Relaxed surfaces of Au2InPd9Sb2Hg2 (P4mm)

Miller indices refer to the conventional cell with roughly a = 4.3 Å, c = 14.9 Å. A slab's termination, or an adsorbate's site, needn't be the most stable one. Unless it was free, the lattice is the bulk crystal's, which may come from another functional.

A (001) slab (2 Au, 2 Hg, 1 In, 9 Pd and 2 Sb atoms), relaxed in RPBE with the first 10 atoms held:
16
Lattice="4.3085 0 0 0 4.3085 0 0 0 29.7045" pbc="T T F"
Sb 0 0 11.105
Au 2.154 2.154 11.07
Pd 2.154 0 12.997
Pd 0 2.154 12.997
Au 0 0 14.917
In 2.154 2.154 14.934
Pd 2.154 0 16.835
Pd 0 2.154 16.835
Sb 0 0 18.683
Pd 2.154 2.154 18.693
Hg 0 0 7.256
Pd 2.154 0 9.234
Pd 0 2.154 9.234
Pd 2.154 0 20.463
Pd 0 2.154 20.463
Hg 2.154 2.154 22.355

A (001) slab with O added as an adsorbate (4 Au, 4 Hg, 2 In, 1 O, 18 Pd and 4 Sb atoms), relaxed in RPBE with the first 26 atoms held:
33
Lattice="4.3085 4.3085 0 -4.3085 4.3085 0 0 0 29.7045" pbc="T T F"
Hg -2.154 2.154 6.1
Hg 2.154 2.154 6.1
Pd 0 2.154 7.991
Pd -2.154 4.308 7.991
Pd 2.154 4.308 7.991
Pd 0 6.463 7.991
Sb 0 0 9.772
Pd -2.154 2.154 9.761
Pd 2.154 2.154 9.761
Sb 0 4.308 9.772
Pd 0 2.154 11.62
Pd -2.154 4.308 11.62
Pd 2.154 4.308 11.62
Pd 0 6.463 11.62
Au 0 0 13.537
In -2.154 2.154 13.521
In 2.154 2.154 13.521
Au 0 4.308 13.537
Pd 0 2.154 15.458
Pd -2.154 4.308 15.458
Pd 2.154 4.308 15.458
Pd 0 6.463 15.458
Sb 0 0 17.349
Sb 0 4.308 17.349
Au -2.154 2.154 17.385
Au 2.154 2.154 17.385
Pd 0.01 2.044 19.237
Pd -2.265 4.318 19.237
Pd 2.132 4.275 19.183
Pd -0.034 6.44 19.183
O -1.063 3.245 20.463
Hg 1.559 5.868 21.523
Hg 3.469 3.469 21.579

A (001) slab with O added as an adsorbate (4 Au, 4 Hg, 2 In, 1 O, 18 Pd and 4 Sb atoms), relaxed in RPBE with the first 26 atoms held:
33
Lattice="4.3085 4.3085 0 -4.3085 4.3085 0 0 0 29.7045" pbc="T T F"
Hg 0 0 6.006
Hg 0 4.308 6.006
Pd 0 2.154 7.984
Pd -2.154 4.308 7.984
Pd 2.154 4.308 7.984
Pd 0 6.463 7.984
Au -2.154 2.154 9.82
Au 2.154 2.154 9.82
Sb 0 0 9.855
Sb 0 4.308 9.855
Pd 0 2.154 11.747
Pd -2.154 4.308 11.747
Pd 2.154 4.308 11.747
Pd 0 6.463 11.747
Au 0 0 13.667
In -2.154 2.154 13.684
In 2.154 2.154 13.684
Au 0 4.308 13.667
Pd 0 2.154 15.585
Pd -2.154 4.308 15.585
Pd 2.154 4.308 15.585
Pd 0 6.463 15.585
Sb 0 0 17.433
Pd -2.154 2.154 17.443
Pd 2.154 2.154 17.443
Sb 0 4.308 17.433
Pd 0 2.153 19.18
Pd -2.153 4.309 19.171
Pd 2.153 4.309 19.171
Pd 0 6.464 19.311
Hg -2.059 6.463 21.133
Hg 2.059 6.463 21.133
O 0 2.152 21.33

A (001) slab with O added as an adsorbate (4 Au, 4 Hg, 2 In, 1 O, 18 Pd and 4 Sb atoms), relaxed in RPBE with the first 26 atoms held:
33
Lattice="4.3085 4.3085 0 -4.3085 4.3085 0 0 0 29.7045" pbc="T T F"
Hg -2.154 2.154 6.1
Hg 2.154 2.154 6.1
Pd 0 2.154 7.991
Pd -2.154 4.308 7.991
Pd 2.154 4.308 7.991
Pd 0 6.463 7.991
Sb 0 0 9.772
Pd -2.154 2.154 9.761
Pd 2.154 2.154 9.761
Sb 0 4.308 9.772
Pd 0 2.154 11.62
Pd -2.154 4.308 11.62
Pd 2.154 4.308 11.62
Pd 0 6.463 11.62
Au 0 0 13.537
In -2.154 2.154 13.521
In 2.154 2.154 13.521
Au 0 4.308 13.537
Pd 0 2.154 15.458
Pd -2.154 4.308 15.458
Pd 2.154 4.308 15.458
Pd 0 6.463 15.458
Sb 0 0 17.349
Sb 0 4.308 17.349
Au -2.154 2.154 17.385
Au 2.154 2.154 17.385
Pd 0.006 2.154 19.229
Pd -2.154 4.315 19.229
Pd 2.154 4.302 19.229
Pd -0.006 6.463 19.229
O -2.154 2.154 20.006
Hg 0 0 21.506
Hg 0 4.308 21.506

A (001) slab with O added as an adsorbate (4 Au, 4 Hg, 2 In, 1 O, 18 Pd and 4 Sb atoms), relaxed in RPBE with the first 26 atoms held:
33
Lattice="4.3085 4.3085 0 -4.3085 4.3085 0 0 0 29.7045" pbc="T T F"
Hg 0 0 6.006
Hg 0 4.308 6.006
Pd 0 2.154 7.984
Pd -2.154 4.308 7.984
Pd 2.154 4.308 7.984
Pd 0 6.463 7.984
Au -2.154 2.154 9.82
Au 2.154 2.154 9.82
Sb 0 0 9.855
Sb 0 4.308 9.855
Pd 0 2.154 11.747
Pd -2.154 4.308 11.747
Pd 2.154 4.308 11.747
Pd 0 6.463 11.747
Au 0 0 13.667
In -2.154 2.154 13.684
In 2.154 2.154 13.684
Au 0 4.308 13.667
Pd 0 2.154 15.585
Pd -2.154 4.308 15.585
Pd 2.154 4.308 15.585
Pd 0 6.463 15.585
Sb 0 0 17.433
Pd -2.154 2.154 17.443
Pd 2.154 2.154 17.443
Sb 0 4.308 17.433
Pd 2.23 4.294 19.244
Pd -0.015 6.539 19.244
Pd -0.01 1.893 19.39
Pd -2.415 4.298 19.39
O -0.268 4.041 19.504
Hg 2.229 2.229 21.323
Hg 1.968 6.277 21.38

A (001) slab with O2H added as an adsorbate (4 Au, 1 H, 4 Hg, 2 In, 2 O, 18 Pd and 4 Sb atoms), relaxed in RPBE with the first 26 atoms held:
35
Lattice="4.3085 4.3085 0 -4.3085 4.3085 0 0 0 29.7045" pbc="T T F"
Hg 0 0 6.006
Hg 0 4.308 6.006
Pd 0 2.154 7.984
Pd -2.154 4.308 7.984
Pd 2.154 4.308 7.984
Pd 0 6.463 7.984
Au -2.154 2.154 9.82
Au 2.154 2.154 9.82
Sb 0 0 9.855
Sb 0 4.308 9.855
Pd 0 2.154 11.747
Pd -2.154 4.308 11.747
Pd 2.154 4.308 11.747
Pd 0 6.463 11.747
Au 0 0 13.667
In -2.154 2.154 13.684
In 2.154 2.154 13.684
Au 0 4.308 13.667
Pd 0 2.154 15.585
Pd -2.154 4.308 15.585
Pd 2.154 4.308 15.585
Pd 0 6.463 15.585
Sb 0 0 17.433
Pd -2.154 2.154 17.443
Pd 2.154 2.154 17.443
Sb 0 4.308 17.433
Pd 0.017 2.147 19.175
Pd -2.149 4.332 19.212
Pd 2.164 4.288 19.198
Pd -0.025 6.458 19.225
Hg -2.134 2.152 21.067
Hg -2.133 6.431 21.142
O 1.617 2.587 23.218
O 0.203 2.32 23.441
H 0.25 1.508 23.983

A (001) slab with O2H added as an adsorbate (4 Au, 1 H, 4 Hg, 2 In, 2 O, 18 Pd and 4 Sb atoms), relaxed in RPBE with the first 26 atoms held:
35
Lattice="4.3085 4.3085 0 -4.3085 4.3085 0 0 0 29.7045" pbc="T T F"
Hg 0 0 6.006
Hg 0 4.308 6.006
Pd 0 2.154 7.984
Pd -2.154 4.308 7.984
Pd 2.154 4.308 7.984
Pd 0 6.463 7.984
Au -2.154 2.154 9.82
Au 2.154 2.154 9.82
Sb 0 0 9.855
Sb 0 4.308 9.855
Pd 0 2.154 11.747
Pd -2.154 4.308 11.747
Pd 2.154 4.308 11.747
Pd 0 6.463 11.747
Au 0 0 13.667
In -2.154 2.154 13.684
In 2.154 2.154 13.684
Au 0 4.308 13.667
Pd 0 2.154 15.585
Pd -2.154 4.308 15.585
Pd 2.154 4.308 15.585
Pd 0 6.463 15.585
Sb 0 0 17.433
Pd -2.154 2.154 17.443
Pd 2.154 2.154 17.443
Sb 0 4.308 17.433
Pd 0 2.155 19.111
Pd -2.165 4.306 19.202
Pd 2.165 4.306 19.202
Pd 0 6.46 19.319
Hg -2.032 2.146 21.1
Hg 2.031 2.146 21.101
O -0.002 2.131 22.487
O -0.003 3.106 23.585
H -0.002 2.501 24.351
